Relaxed structures from a DFT study of these cases:
- Fe on In's site with added H near the interface of amorphous Al2O3 on bixbyite In2O3(001)
- Fe on In's site near the interface of amorphous Al2O3 on bixbyite In2O3(001)

They can include metastable forms and reference structures, such as a clean host or a free molecule. Learned potentials proposed many of the starting structures, and made any amorphous part.

A periodic cell (Al44FeHIn47O138, charge +1, net moment 5 μB), relaxed in r2SCAN:
231
Lattice="10.1571 0 0 0 10.1571 0 0 0 26.5713" pbc="T T T"
O 6.5 4.025 0.112
O 1.974 4.52 0.259
O 3.889 9.473 0.335
In 2.69 7.768 0.931
In 0.225 9.828 1.044
In 7.888 2.692 1.101
In 0.094 4.963 1.059
In 7.609 7.753 1.121
In 5.303 0.572 1.233
In 2.718 2.785 1.216
In 5.356 5.429 1.239
O 9.329 1.238 2.082
O 1.208 6.434 2.13
O 6.321 9.095 2.121
O 4.213 4.032 2.223
O 4.016 6.79 2.321
O 1.73 9.167 2.4
O 3.676 1.338 2.536
O 8.755 4.131 2.472
O 6.803 6.335 2.513
O 9.084 8.653 2.455
O 6.518 1.739 2.616
O 1.389 3.627 2.67
In 7.841 0.119 3.303
In 2.667 5.242 3.294
In 0.492 7.762 3.632
In 5.532 7.756 3.647
In 4.93 2.676 3.749
In 9.993 2.669 3.66
In 2.674 0.154 3.973
In 7.805 5.222 4.043
O 4.021 8.724 4.742
O 1.363 1.705 4.832
O 6.454 3.679 4.823
O 9.123 6.806 4.803
O 6.81 9.188 4.842
O 8.761 1.263 4.86
O 3.667 4.139 4.906
O 1.744 6.348 4.871
O 6.335 6.438 5.233
O 1.265 9.107 5.2
O 4.112 1.336 5.274
O 9.227 4.028 5.252
In 0.17 0.495 6.208
In 2.701 2.706 6.218
In 7.797 2.688 6.203
In 5.229 4.9 6.226
In 0.177 5.58 6.204
In 2.691 7.77 6.189
In 7.772 7.778 6.192
In 5.248 9.962 6.18
O 6.364 1.351 7.166
O 1.278 4.046 7.227
O 4.109 6.434 7.194
O 9.204 9.118 7.172
O 6.823 4.119 7.549
O 3.662 9.197 7.522
O 1.726 1.288 7.584
O 9.126 1.734 7.648
O 8.754 6.357 7.568
O 1.357 6.817 7.637
O 6.434 8.749 7.613
O 4.031 3.668 7.69
In 7.777 0.156 8.391
In 2.675 5.245 8.436
In 5.615 2.693 8.732
In 4.893 7.787 8.718
In 9.968 7.77 8.738
In 0.501 2.71 8.762
In 2.691 0.144 9.067
In 7.794 5.229 9.079
O 6.461 6.818 9.816
O 6.831 1.279 9.939
O 4.065 1.703 9.862
O 9.162 3.694 9.915
O 3.663 6.373 9.949
O 1.341 8.746 9.874
O 8.743 9.176 9.929
O 1.643 4.204 10.057
O 6.379 4.054 10.3
O 4.106 9.14 10.291
O 1.268 1.362 10.352
O 9.273 6.376 10.377
In 2.804 2.701 11.216
Fe 0.069 4.921 11.226
In 5.274 5.615 11.242
In 2.693 7.802 11.248
In 5.226 0.511 11.299
In 7.798 2.727 11.283
In 7.754 7.775 11.273
In 0.135 9.965 11.295
H 0.627 2.612 11.948
O 4.102 4.075 12.153
O 6.304 9.121 12.219
O 1.187 6.214 12.335
O 9.178 1.364 12.368
O 1.144 3.219 12.52
O 6.428 1.824 12.63
O 8.852 4.192 12.576
O 6.796 6.362 12.583
O 4.047 6.914 12.647
O 9.116 8.745 12.639
O 1.685 9.093 12.648
O 3.629 1.282 12.781
In 7.676 0.112 13.419
In 2.814 5.36 13.371
In 0.403 7.658 13.788
In 4.894 2.692 13.861
In 5.527 7.757 13.928
In 9.867 2.673 14.047
In 7.854 5.304 14.11
In 2.551 0.041 14.249
O 3.644 4.116 14.76
O 8.895 6.964 14.856
O 6.993 8.95 14.882
O 4.144 9.018 14.978
O 1.04 1.372 15.075
O 6.69 3.545 15.066
O 8.65 1.127 15.197
O 5.767 1.2 15.185
O 6.034 6.09 15.197
O 2.135 6.287 15.212
O 9.291 4.182 15.34
O 1.096 8.87 15.422
Al 7.198 1.971 15.789
Al 8.01 8.061 15.954
Al 0 0.128 16.107
Al 4.746 0.103 16.09
O 3.316 1.137 16.236
Al 6.044 4.728 16.264
Al 3.014 4.884 16.267
O 1.54 3.847 16.4
Al 1.902 2.072 16.727
Al 0.013 4.764 16.742
Al 1.67 7.292 16.657
O 9.133 9.047 16.929
O 4.607 4.071 17.062
O 0.102 6.497 17.179
O 7.051 7.56 17.331
O 7.469 4.85 17.386
O 0.623 1.059 17.532
O 7.269 2.044 17.542
O 2.827 6.09 17.608
O 5.567 9.865 17.569
O 1.463 8.492 18.007
O 9.748 3.917 18.324
O 2.448 2.775 18.439
Al 7.99 3.431 18.426
Al 7.595 6.297 18.401
Al 9.871 8.119 18.373
Al 4.172 3.189 18.537
Al 5.849 8.265 18.567
Al 6.494 0.788 18.71
O 4.131 7.964 18.946
Al 0.756 0.689 19.277
Al 2.601 8.703 19.343
O 4.998 1.792 19.35
Al 1.096 3.575 19.351
Al 3.338 6.197 19.377
O 6.211 6.581 19.39
O 8.906 6.934 19.441
O 4.287 4.555 19.628
O 6.817 9.383 19.584
O 9.742 9.519 19.607
O 2.46 0.257 19.747
O 6.916 3.901 19.708
O 7.711 1.439 20.004
O 0.308 2.18 20.165
O 1.886 4.87 20.238
O 2.094 7.311 20.28
Al 5.941 5.31 20.591
Al 8.233 9.824 20.651
Al 3.937 1.005 20.76
Al 6.498 2.56 20.907
O 4.288 6.254 21.196
Al 8.574 6.773 21.253
Al 3.697 4.234 21.405
O 3.106 2.471 21.491
Al 9.286 2.264 21.572
Al 1.668 6.16 21.633
O 5.548 1.215 21.714
O 7.312 5.668 21.724
O 5.452 3.936 21.775
O 7.904 8.363 21.788
O 3.747 9.488 21.754
O 9.174 0.531 22.004
O 10.059 6.106 21.995
O 7.773 2.945 22.085
Al 4.002 7.711 22.184
O 0.167 3.384 22.503
O 2.508 4.671 22.681
Al 1.847 2.852 22.811
O 2.409 7.349 22.848
O 1.502 0.967 22.927
Al 6.949 4.23 23.075
Al 2.945 10.145 23.188
Al 6.955 8.287 23.335
Al 0.015 0.071 23.387
Al 9.969 4.949 23.399
Al 5.744 1.181 23.463
O 5.232 7.733 23.477
O 0.123 8.567 23.941
O 6.915 10.017 23.968
O 4.12 0.919 24.104
O 6.18 2.725 24.148
O 8.443 4.661 24.16
O 6.135 5.385 24.158
O 7.963 7.367 24.426
Al 1.769 7.703 24.528
O 1.682 3.145 24.593
O 0.868 5.871 24.554
O 2.51 9.349 24.646
O 9.507 1.054 24.768
Al 4.846 6.359 24.878
Al 2.345 4.869 25.142
O 4.127 4.586 25.303
Al 7.502 5.786 25.253
Al 7.94 0.352 25.362
O 3.149 6.81 25.435
Al 9.463 7.767 25.381
Al 0.486 2.248 25.561
Al 5.289 3.27 25.561
Al 3.247 0.472 25.735
O 6.037 6.735 26.279
O 0.892 8.071 26.315
O 8.625 9.145 26.294
O 4.241 2.007 26.42
O 1.611 1.168 26.517
O 6.962 1.171 26.509
O 9.609 3.223 26.548
O 8.806 6.335 26.533

A periodic cell (Al44FeHIn47O138, charge +2, net moment 4 μB), relaxed in r2SCAN:
231
Lattice="10.1571 0 0 0 10.1571 0 0 0 26.5713" pbc="T T T"
O 9.667 3.202 -0.001
O 6.698 4.113 0.068
O 2.12 4.543 0.166
O 3.896 9.344 0.327
In 0.182 4.945 1.001
In 2.629 7.718 0.975
In 0.213 9.788 1.073
In 7.953 2.704 1.172
In 2.751 2.764 1.177
In 5.299 5.395 1.169
In 7.62 7.708 1.177
In 5.262 0.494 1.295
O 9.322 1.216 2.09
O 1.204 6.404 2.133
O 6.33 9.069 2.143
O 4.253 3.973 2.206
O 3.996 6.742 2.313
O 1.716 9.128 2.424
O 8.815 4.146 2.491
O 6.76 6.281 2.506
O 9.085 8.626 2.485
O 3.664 1.298 2.551
O 6.525 1.71 2.599
O 1.406 3.612 2.598
In 7.843 0.101 3.342
In 2.679 5.207 3.305
In 10.019 2.682 3.676
In 0.49 7.731 3.673
In 5.521 7.712 3.662
In 4.934 2.644 3.761
In 2.666 0.133 3.999
In 7.803 5.206 4.05
O 4.016 8.696 4.744
O 1.368 1.711 4.832
O 6.456 3.657 4.817
O 9.115 6.79 4.845
O 8.769 1.266 4.865
O 3.665 4.113 4.897
O 1.742 6.328 4.873
O 6.799 9.165 4.855
O 6.337 6.415 5.244
O 1.262 9.1 5.221
O 4.106 1.316 5.283
O 9.228 4.021 5.272
In 0.17 0.505 6.224
In 2.702 2.693 6.24
In 7.787 2.674 6.216
In 5.218 4.882 6.231
In 0.176 5.567 6.24
In 2.697 7.756 6.208
In 7.757 7.762 6.222
In 5.239 9.944 6.202
O 6.348 1.342 7.179
O 1.286 4.046 7.247
O 4.114 6.422 7.208
O 9.184 9.131 7.16
O 6.799 4.099 7.54
O 3.657 9.191 7.541
O 1.718 1.281 7.591
O 1.358 6.816 7.644
O 6.428 8.734 7.633
O 9.118 1.743 7.671
O 4.025 3.659 7.689
O 8.764 6.366 7.652
In 7.759 0.164 8.41
In 2.687 5.24 8.47
In 9.994 7.843 8.708
In 0.495 2.718 8.784
In 5.575 2.68 8.767
In 4.892 7.78 8.751
In 2.697 0.163 9.097
In 7.742 5.197 9.064
O 6.504 6.806 9.84
O 6.82 1.294 9.949
O 4.016 1.735 9.927
O 9.165 3.789 9.93
O 1.345 8.763 9.898
O 8.735 9.184 9.932
O 3.682 6.379 9.971
O 1.655 4.173 10.066
O 6.374 4.058 10.302
O 4.119 9.152 10.308
O 1.249 1.373 10.356
O 9.45 6.506 10.507
H 10.099 6.885 11.14
In 5.196 0.559 11.334
In 2.684 2.679 11.348
In 7.806 2.74 11.291
In 5.269 5.602 11.301
In 2.715 7.831 11.299
In 7.68 7.854 11.308
In 0.13 10.006 11.326
Fe 0.203 4.709 11.366
O 4.124 4.046 12.165
O 1.161 6.377 12.266
O 6.266 9.164 12.251
O 9.182 1.394 12.382
O 6.426 1.853 12.626
O 8.854 4.189 12.589
O 6.81 6.379 12.604
O 9.108 8.761 12.643
O 1.329 3.666 12.723
O 4.019 6.881 12.694
O 1.691 9.162 12.668
O 3.611 1.325 12.847
In 7.672 0.163 13.445
In 2.706 5.286 13.366
In 0.428 7.713 13.834
In 4.918 2.776 13.853
In 9.988 2.747 13.951
In 5.488 7.769 13.964
In 7.898 5.335 14.148
In 2.539 0.091 14.29
O 3.833 4.32 14.806
O 8.925 7.001 14.895
O 6.974 8.982 14.874
O 4.143 9.088 15.017
O 1.065 1.453 15.102
O 6.724 3.608 15.054
O 8.676 1.16 15.197
O 5.797 1.287 15.176
O 2.062 6.341 15.198
O 6.115 6.176 15.253
O 9.354 4.195 15.355
O 1.096 8.952 15.441
Al 7.249 2.041 15.784
Al 7.989 8.099 15.943
Al 4.758 0.213 16.076
Al 10.13 0.206 16.113
Al 6.017 4.755 16.241
O 3.334 1.231 16.302
Al 3.076 4.984 16.282
O 1.621 3.934 16.442
Al 1.696 7.37 16.657
Al 1.898 2.145 16.77
Al 0.061 4.81 16.762
O 9.114 9.088 16.922
O 4.626 4.116 17.136
O 0.161 6.54 17.246
O 7.031 7.641 17.346
O 7.464 4.893 17.369
O 7.309 2.118 17.546
O 5.628 9.992 17.526
O 0.594 1.13 17.551
O 3.014 6.268 17.561
O 1.421 8.584 17.987
Al 9.828 8.136 18.342
Al 8.005 3.513 18.432
O 9.777 3.987 18.378
Al 7.452 6.321 18.386
O 2.405 2.834 18.524
Al 5.857 8.436 18.481
Al 4.133 3.243 18.584
Al 6.516 0.881 18.703
O 4.166 8.223 18.943
O 5.94 6.521 19.241
Al 0.711 0.727 19.288
Al 3.762 6.424 19.284
Al 2.558 8.769 19.295
O 4.992 1.85 19.377
O 8.756 6.962 19.435
Al 1.074 3.597 19.479
O 6.815 9.44 19.574
O 9.719 9.527 19.626
O 6.894 3.965 19.71
O 4.176 4.601 19.698
O 2.41 0.295 19.772
O 7.692 1.483 20.015
O 2.163 7.254 20.105
O 0.256 2.191 20.225
Al 5.868 5.308 20.607
O 1.793 4.719 20.651
Al 8.211 9.882 20.651
Al 3.91 1.019 20.761
Al 6.476 2.587 20.899
O 4.354 6.357 21.195
Al 8.464 6.817 21.239
Al 1.507 6.318 21.44
O 3.067 2.429 21.534
Al 3.59 4.225 21.487
O 5.537 1.213 21.713
Al 9.287 2.305 21.652
O 5.407 3.938 21.779
O 7.181 5.76 21.755
O 7.87 8.417 21.793
O 3.705 9.492 21.76
O 9.12 0.566 22.046
O 9.953 6.153 21.959
O 7.761 3.026 22.068
Al 3.96 7.74 22.183
O 0.189 3.388 22.63
O 2.319 7.303 22.735
Al 1.884 2.795 22.931
O 1.456 0.921 22.977
Al 6.829 4.226 23.081
O 2.81 4.457 23.085
Al 2.908 10.128 23.195
Al 6.971 8.332 23.342
Al 10.117 0.049 23.408
Al 9.877 4.975 23.389
Al 5.702 1.163 23.45
O 5.223 7.827 23.48
O 0.059 8.536 23.951
O 6.894 10.033 24.002
O 4.097 0.869 24.131
O 6.173 2.704 24.127
O 8.315 4.704 24.132
O 5.912 5.338 24.258
O 0.851 5.81 24.503
O 7.865 7.328 24.461
Al 1.714 7.594 24.477
O 2.529 9.224 24.613
O 1.736 2.987 24.707
O 9.478 1.027 24.808
Al 2.469 4.771 24.949
Al 4.911 6.672 24.867
O 3.181 6.657 25.253
Al 7.895 0.389 25.396
Al 7.426 5.691 25.369
Al 9.39 7.757 25.395
Al 0.498 2.158 25.605
O 4.293 4.373 25.607
Al 3.234 0.357 25.745
Al 5.534 3.001 25.731
O 6.02 6.8 26.311
O 0.876 7.998 26.296
O 8.568 9.163 26.329
O 6.869 1.355 26.427
O 4.269 1.869 26.477
O 8.793 6.318 26.544
O 1.609 1.051 26.553

A periodic cell (Al44FeHIn47O138, charge +2, net moment 4 μB), relaxed in r2SCAN:
231
Lattice="10.1571 0 0 0 10.1571 0 0 0 26.5713" pbc="T T T"
O 6.692 4.118 0.062
O 2.114 4.543 0.161
O 3.888 9.351 0.325
In 0.178 4.949 1
In 2.622 7.728 0.976
In 0.206 9.798 1.068
In 7.947 2.712 1.168
In 2.746 2.771 1.179
In 5.293 5.401 1.166
In 7.614 7.715 1.173
In 5.253 0.503 1.295
O 9.316 1.228 2.084
O 1.201 6.411 2.128
O 6.323 9.077 2.135
O 4.245 3.983 2.208
O 3.989 6.75 2.309
O 1.709 9.139 2.42
O 8.808 4.154 2.486
O 6.751 6.29 2.496
O 9.079 8.641 2.472
O 3.656 1.307 2.552
O 6.515 1.723 2.594
O 1.399 3.619 2.598
In 7.836 0.115 3.334
In 2.671 5.215 3.308
In 10.01 2.691 3.678
In 0.481 7.741 3.662
In 5.507 7.725 3.656
In 4.927 2.655 3.766
In 2.654 0.146 4.002
In 7.793 5.217 4.042
O 4.003 8.709 4.741
O 1.358 1.724 4.842
O 6.447 3.672 4.818
O 9.102 6.801 4.805
O 6.786 9.183 4.842
O 8.758 1.279 4.86
O 3.654 4.124 4.906
O 1.729 6.335 4.874
O 6.319 6.431 5.229
O 1.248 9.111 5.215
O 4.092 1.332 5.285
O 9.224 4.03 5.267
In 0.154 0.509 6.226
In 7.78 2.696 6.221
In 5.209 4.904 6.236
In 0.158 5.582 6.233
In 2.676 7.768 6.208
In 7.751 7.782 6.197
In 5.231 9.962 6.194
In 2.689 2.708 6.252
O 6.336 1.365 7.173
O 4.09 6.437 7.205
O 9.178 9.134 7.166
O 1.265 4.058 7.282
O 6.788 4.131 7.546
O 3.639 9.21 7.53
O 1.703 1.3 7.602
O 8.734 6.38 7.564
O 6.413 8.752 7.615
O 9.108 1.742 7.657
O 4.005 3.679 7.707
O 1.338 6.822 7.652
In 7.747 0.17 8.395
In 2.657 5.252 8.478
In 4.866 7.804 8.733
In 9.954 7.814 8.736
In 0.469 2.717 8.796
In 5.584 2.71 8.764
In 2.687 0.176 9.091
In 7.748 5.266 9.064
O 6.431 6.846 9.832
O 6.811 1.303 9.938
O 4.02 1.752 9.919
O 9.127 3.756 9.871
O 1.327 8.782 9.877
O 8.727 9.215 9.933
O 3.641 6.385 9.963
O 1.586 4.228 10.175
O 6.382 4.079 10.307
O 9.234 6.439 10.347
O 4.093 9.165 10.303
O 1.254 1.397 10.376
Fe 0.034 5.029 11.177
In 5.205 0.551 11.312
In 2.696 2.709 11.309
In 7.829 2.75 11.255
In 5.267 5.627 11.266
In 2.675 7.823 11.262
In 7.726 7.818 11.28
In 0.124 10.002 11.306
O 4.112 4.079 12.148
O 6.281 9.153 12.228
O 1.176 6.294 12.299
O 9.175 1.397 12.373
O 6.449 1.864 12.606
O 8.994 4.22 12.558
O 6.827 6.359 12.591
O 9.102 8.777 12.642
O 4.044 6.932 12.658
O 1.682 9.141 12.651
O 3.62 1.33 12.842
O 1.597 3.406 13.149
In 7.666 0.148 13.421
In 2.78 5.371 13.375
In 4.956 2.774 13.823
H 2.15 2.982 13.827
In 0.404 7.699 13.783
In 5.517 7.776 13.94
In 9.879 2.698 13.976
In 7.914 5.33 14.123
In 2.542 0.052 14.272
O 3.824 4.272 14.797
O 8.928 6.991 14.884
O 6.985 8.979 14.87
O 6.736 3.592 15.04
O 4.151 9.074 15.007
O 1.059 1.418 15.097
O 8.667 1.151 15.192
O 5.789 1.273 15.163
O 6.108 6.157 15.227
O 2.117 6.32 15.215
O 9.335 4.184 15.358
O 1.096 8.911 15.42
Al 7.233 2.019 15.786
Al 7.996 8.088 15.937
Al 4.753 0.201 16.071
Al 10.149 0.174 16.11
Al 6.028 4.745 16.23
O 3.329 1.215 16.302
Al 3.079 4.963 16.282
O 1.617 3.909 16.427
Al 1.698 7.351 16.649
Al 1.896 2.124 16.78
Al 0.06 4.791 16.759
O 9.119 9.073 16.918
O 4.635 4.106 17.126
O 0.162 6.521 17.232
O 7.033 7.625 17.333
O 7.465 4.881 17.364
O 7.301 2.106 17.542
O 5.626 9.975 17.52
O 0.593 1.112 17.552
O 2.999 6.234 17.578
O 1.424 8.57 17.974
Al 9.833 8.123 18.341
Al 8.003 3.498 18.429
O 9.776 3.972 18.373
Al 7.461 6.311 18.381
O 2.406 2.83 18.519
Al 5.857 8.414 18.48
Al 4.137 3.237 18.578
Al 6.508 0.866 18.701
O 4.162 8.202 18.935
O 5.96 6.524 19.245
Al 0.707 0.719 19.293
Al 3.735 6.409 19.289
Al 2.558 8.763 19.286
O 4.987 1.839 19.369
O 8.766 6.952 19.428
Al 1.076 3.591 19.478
O 6.815 9.428 19.567
O 9.72 9.517 19.622
O 6.893 3.957 19.704
O 4.182 4.594 19.693
O 2.409 0.288 19.764
O 7.687 1.475 20.008
O 2.151 7.256 20.104
O 0.256 2.186 20.223
O 1.796 4.721 20.64
Al 5.869 5.305 20.6
Al 8.209 9.876 20.647
Al 3.908 1.015 20.757
Al 6.478 2.582 20.896
O 4.345 6.352 21.187
Al 8.464 6.812 21.235
Al 1.504 6.315 21.442
O 3.065 2.427 21.526
Al 3.593 4.222 21.483
O 5.535 1.211 21.707
Al 9.289 2.302 21.653
O 7.182 5.754 21.749
O 5.407 3.935 21.773
O 7.869 8.412 21.787
O 3.703 9.49 21.755
O 9.12 0.561 22.04
O 9.951 6.148 21.957
O 7.762 3.022 22.064
Al 3.958 7.737 22.178
O 0.189 3.388 22.624
O 2.318 7.304 22.733
Al 1.884 2.794 22.927
O 1.455 0.92 22.969
Al 6.829 4.224 23.078
O 2.808 4.456 23.077
Al 2.906 10.126 23.191
Al 6.969 8.332 23.337
Al 10.116 0.048 23.405
Al 5.699 1.163 23.446
Al 9.875 4.973 23.388
O 5.221 7.826 23.472
O 0.056 8.535 23.946
O 6.891 10.034 23.995
O 4.092 0.871 24.126
O 6.17 2.704 24.121
O 8.313 4.702 24.129
O 5.909 5.337 24.251
O 0.85 5.808 24.497
O 7.863 7.328 24.455
Al 1.712 7.595 24.476
O 2.525 9.226 24.61
O 1.734 2.987 24.701
O 9.474 1.032 24.8
Al 2.467 4.772 24.945
Al 4.908 6.671 24.861
O 3.179 6.656 25.245
Al 7.891 0.395 25.391
Al 7.422 5.693 25.366
Al 9.386 7.76 25.392
Al 0.493 2.163 25.602
O 4.289 4.372 25.599
Al 3.227 0.363 25.742
Al 5.532 3.002 25.727
O 6.015 6.802 26.303
O 0.874 7.998 26.289
O 8.564 9.168 26.32
O 6.864 1.362 26.42
O 1.602 1.055 26.548
O 4.262 1.875 26.474
O 8.789 6.322 26.54
O 9.661 3.209 26.562

A periodic cell (Al44FeHIn47O138, charge +2, net moment 4 μB), relaxed in r2SCAN:
231
Lattice="10.1571 0 0 0 10.1571 0 0 0 26.5713" pbc="T T T"
O 6.699 4.114 0.063
O 2.121 4.534 0.163
O 3.899 9.344 0.324
In 0.186 4.942 1.005
In 2.633 7.721 0.977
In 0.215 9.792 1.072
In 7.955 2.706 1.17
In 2.755 2.764 1.183
In 5.304 5.397 1.172
In 7.624 7.71 1.178
In 5.263 0.495 1.296
O 9.324 1.22 2.086
O 1.212 6.404 2.126
O 6.332 9.07 2.141
O 4.258 3.974 2.204
O 4 6.744 2.312
O 1.721 9.132 2.418
O 8.818 4.147 2.486
O 6.763 6.283 2.501
O 9.09 8.633 2.475
O 3.667 1.3 2.55
O 6.527 1.715 2.596
O 1.409 3.614 2.601
In 7.846 0.106 3.341
In 2.685 5.208 3.309
In 10.02 2.681 3.681
In 0.495 7.732 3.663
In 5.522 7.715 3.664
In 4.941 2.648 3.765
In 2.668 0.135 3.999
In 7.806 5.207 4.045
O 4.017 8.7 4.744
O 1.368 1.705 4.832
O 6.462 3.659 4.826
O 9.117 6.793 4.808
O 8.769 1.266 4.866
O 3.676 4.118 4.898
O 1.746 6.332 4.87
O 6.802 9.169 4.851
O 6.34 6.418 5.233
O 1.262 9.1 5.213
O 4.109 1.319 5.279
O 9.23 4.02 5.265
In 0.167 0.489 6.228
In 2.704 2.695 6.232
In 7.792 2.685 6.229
In 5.237 4.888 6.24
In 0.172 5.575 6.227
In 2.69 7.765 6.211
In 7.771 7.764 6.21
In 5.243 9.949 6.2
O 6.345 1.351 7.179
O 1.285 4.044 7.23
O 4.118 6.433 7.197
O 9.199 9.11 7.183
O 3.657 9.2 7.54
O 1.721 1.286 7.588
O 6.814 4.113 7.573
O 8.753 6.357 7.579
O 1.353 6.817 7.644
O 6.427 8.732 7.623
O 9.118 1.726 7.658
O 4.029 3.665 7.683
In 7.762 0.145 8.389
In 2.692 5.253 8.434
In 4.885 7.791 8.75
In 0.495 2.713 8.763
In 5.575 2.696 8.771
In 9.97 7.776 8.77
In 2.692 0.168 9.095
In 7.794 5.24 9.098
O 6.791 1.256 9.931
O 4.003 1.755 9.942
O 9.177 3.7 9.928
O 6.447 6.824 9.86
O 1.335 8.776 9.886
O 8.736 9.205 9.947
O 1.65 4.228 10.039
O 3.657 6.385 9.958
O 6.399 4.062 10.329
O 4.095 9.155 10.315
O 1.241 1.383 10.355
O 9.265 6.38 10.387
In 7.816 2.66 11.212
Fe 0.221 4.943 11.196
In 5.177 0.54 11.329
In 2.633 2.699 11.348
In 5.24 5.609 11.278
In 2.681 7.817 11.281
In 7.739 7.815 11.291
In 0.129 10.011 11.31
H 8.048 5.079 12.055
O 4.087 4.05 12.154
O 6.275 9.139 12.245
O 1.195 6.399 12.261
O 9.19 1.463 12.414
O 8.685 4.438 12.449
O 6.43 1.848 12.607
O 6.85 6.322 12.607
O 1.218 3.709 12.687
O 4.028 6.879 12.686
O 9.093 8.817 12.659
O 1.683 9.178 12.659
O 3.591 1.333 12.852
In 7.655 0.166 13.442
In 2.684 5.282 13.359
In 4.913 2.772 13.828
In 0.407 7.723 13.781
In 5.486 7.774 13.944
In 10.063 2.696 13.981
In 2.552 0.061 14.281
In 7.863 5.374 14.306
O 3.818 4.296 14.797
O 8.926 7.04 14.914
O 6.96 8.985 14.881
O 4.148 9.08 15.018
O 1.097 1.412 15.126
O 6.721 3.605 15.073
O 8.691 1.16 15.204
O 5.799 1.28 15.16
O 2.059 6.303 15.209
O 9.382 4.196 15.296
O 6.059 6.168 15.278
O 1.091 8.916 15.433
Al 7.247 2.026 15.782
Al 7.992 8.139 15.962
Al 4.769 0.203 16.078
Al 10.151 0.183 16.126
O 3.355 1.217 16.339
Al 5.977 4.736 16.262
Al 3.056 4.968 16.271
O 1.611 3.897 16.433
Al 1.677 7.352 16.645
Al 1.917 2.119 16.798
Al 0.067 4.79 16.751
O 9.117 9.099 16.945
O 4.598 4.092 17.139
O 0.144 6.517 17.239
O 7.046 7.631 17.348
O 7.461 4.878 17.355
O 7.3 2.105 17.542
O 5.643 9.969 17.522
O 0.602 1.115 17.563
O 2.989 6.239 17.567
O 1.416 8.564 17.981
Al 7.998 3.493 18.431
O 9.769 3.967 18.361
Al 7.468 6.307 18.383
Al 9.828 8.126 18.357
O 2.396 2.827 18.534
Al 5.859 8.409 18.491
Al 4.123 3.227 18.594
Al 6.51 0.864 18.705
O 4.16 8.199 18.932
O 5.96 6.518 19.239
Al 0.708 0.72 19.304
Al 3.727 6.407 19.286
Al 2.556 8.76 19.286
O 4.986 1.834 19.375
O 8.767 6.95 19.438
Al 1.065 3.593 19.481
O 6.81 9.428 19.582
O 9.72 9.518 19.637
O 6.889 3.96 19.702
O 4.175 4.594 19.697
O 2.409 0.284 19.771
O 7.687 1.477 20.007
O 2.151 7.251 20.105
O 0.249 2.189 20.228
O 1.789 4.72 20.643
Al 5.867 5.309 20.603
Al 8.207 9.877 20.657
Al 3.911 1.009 20.765
Al 6.477 2.583 20.898
O 4.349 6.356 21.185
Al 8.465 6.811 21.245
Al 1.505 6.314 21.447
O 3.067 2.424 21.529
Al 3.593 4.218 21.486
O 5.54 1.21 21.712
Al 9.289 2.303 21.663
O 5.407 3.935 21.774
O 7.18 5.753 21.751
O 7.871 8.412 21.795
O 3.708 9.488 21.759
O 9.116 0.563 22.048
O 9.953 6.146 21.963
O 7.762 3.026 22.063
Al 3.962 7.736 22.183
O 0.192 3.386 22.631
O 2.321 7.302 22.735
Al 1.887 2.79 22.93
O 1.456 0.915 22.968
Al 6.83 4.225 23.081
O 2.808 4.454 23.078
Al 2.908 10.123 23.195
Al 6.971 8.33 23.345
Al 10.118 0.044 23.408
Al 9.879 4.971 23.394
Al 5.703 1.161 23.451
O 5.224 7.824 23.477
O 0.059 8.531 23.948
O 6.895 10.031 24.001
O 4.095 0.868 24.127
O 6.174 2.703 24.123
O 8.316 4.7 24.131
O 5.914 5.336 24.253
O 0.856 5.804 24.501
O 7.868 7.324 24.458
Al 1.716 7.591 24.481
O 2.529 9.223 24.613
O 1.742 2.98 24.703
O 9.48 1.028 24.804
Al 2.471 4.767 24.949
Al 4.912 6.668 24.866
O 3.183 6.652 25.249
Al 7.897 0.39 25.396
Al 7.426 5.688 25.371
Al 9.391 7.755 25.396
Al 0.501 2.158 25.605
O 4.292 4.367 25.601
Al 3.235 0.359 25.745
Al 5.537 2.999 25.73
O 6.021 6.797 26.307
O 0.88 7.994 26.29
O 8.57 9.163 26.324
O 6.87 1.358 26.423
O 4.271 1.868 26.475
O 8.795 6.317 26.542
O 1.61 1.049 26.551
O 9.668 3.205 26.563
